Relaxed crystal structures

YbCd2 (P63/mmc), relaxed in r2SCAN:
{"group": "P6_3/mmc", "cell": {"a": 5.94, "c": 9.486}, "sites": [["Yb", "4f", "1/3", "2/3", 0.0598], ["Cd", "2a", 0, 0, 0], ["Cd", "6h", 0.8296, 0.6592, 0.25]]}

CaCd2 (P63/mmc), relaxed in r2SCAN:
{"group": "P6_3/mmc", "cell": {"a": 5.991, "c": 9.61}, "sites": [["Ca", "4f", "1/3", "2/3", 0.06], ["Cd", "2a", 0, 0, 0], ["Cd", "6h", 0.83, 0.66, 0.25]]}

SrCd2 (P63/mmc), relaxed in r2SCAN:
{"group": "P6_3/mmc", "cell": {"a": 6.212, "c": 9.854}, "sites": [["Sr", "4f", "1/3", "2/3", 0.0582], ["Cd", "2a", 0, 0, 0], ["Cd", "6h", 0.8325, 0.665, 0.25]]}

BaSr2 (P63/mmc), relaxed in r2SCAN:
{"group": "P6_3/mmc", "cell": {"a": 8.085, "c": 13.497}, "sites": [["Ba", "4f", "1/3", "2/3", 0.0627], ["Sr", "2a", 0, 0, 0], ["Sr", "6h", 0.8311, 0.6622, 0.25]]}

BaSr2 (I4/mmm), relaxed in r2SCAN:
{"group": "I4/mmm", "cell": {"a": 4.911, "c": 14.687}, "sites": [["Ba", "2a", 0, 0, 0], ["Sr", "4e", 0, 0, 0.3291]]}

RaSr2 (P63/mmc), relaxed in r2SCAN:
{"group": "P6_3/mmc", "cell": {"a": 8.193, "c": 13.614}, "sites": [["Ra", "4f", "1/3", "2/3", 0.0628], ["Sr", "2a", 0, 0, 0], ["Sr", "6h", 0.8318, 0.6636, 0.25]]}

RaCa2 (P63/mmc), relaxed in r2SCAN:
{"group": "P6_3/mmc", "cell": {"a": 7.738, "c": 12.745}, "sites": [["Ra", "4f", "1/3", "2/3", 0.0622], ["Ca", "2a", 0, 0, 0], ["Ca", "6h", 0.8333, 0.6666, 0.25]]}

CaAg2 (P63/mmc), relaxed in r2SCAN:
{"group": "P6_3/mmc", "cell": {"a": 5.745, "c": 9.239}, "sites": [["Ca", "4f", "1/3", "2/3", 0.0594], ["Ag", "2a", 0, 0, 0], ["Ag", "6h", 0.8314, 0.6628, 0.25]]}

BaPd2 (P63/mmc), relaxed in r2SCAN:
{"group": "P6_3/mmc", "cell": {"a": 5.647, "c": 9.417}, "sites": [["Ba", "4f", "1/3", "2/3", 0.0687], ["Pd", "2a", 0, 0, 0], ["Pd", "6h", 0.8331, 0.6662, 0.25]]}

Ba2Pd3Ag (P63/mmc), relaxed in r2SCAN:
{"group": "P6_3/mmc", "cell": {"a": 5.742, "c": 9.486}, "sites": [["Ba", "4f", "1/3", "2/3", 0.07], ["Ag", "2a", 0, 0, 0], ["Pd", "6h", 0.8343, 0.6686, 0.25]]}

Sr2Pd3Ag (P63/mmc), relaxed in r2SCAN:
{"group": "P6_3/mmc", "cell": {"a": 5.659, "c": 9.115}, "sites": [["Sr", "4f", "1/3", "2/3", 0.0671], ["Ag", "2a", 0, 0, 0], ["Pd", "6h", 0.832, 0.664, 0.25]]}
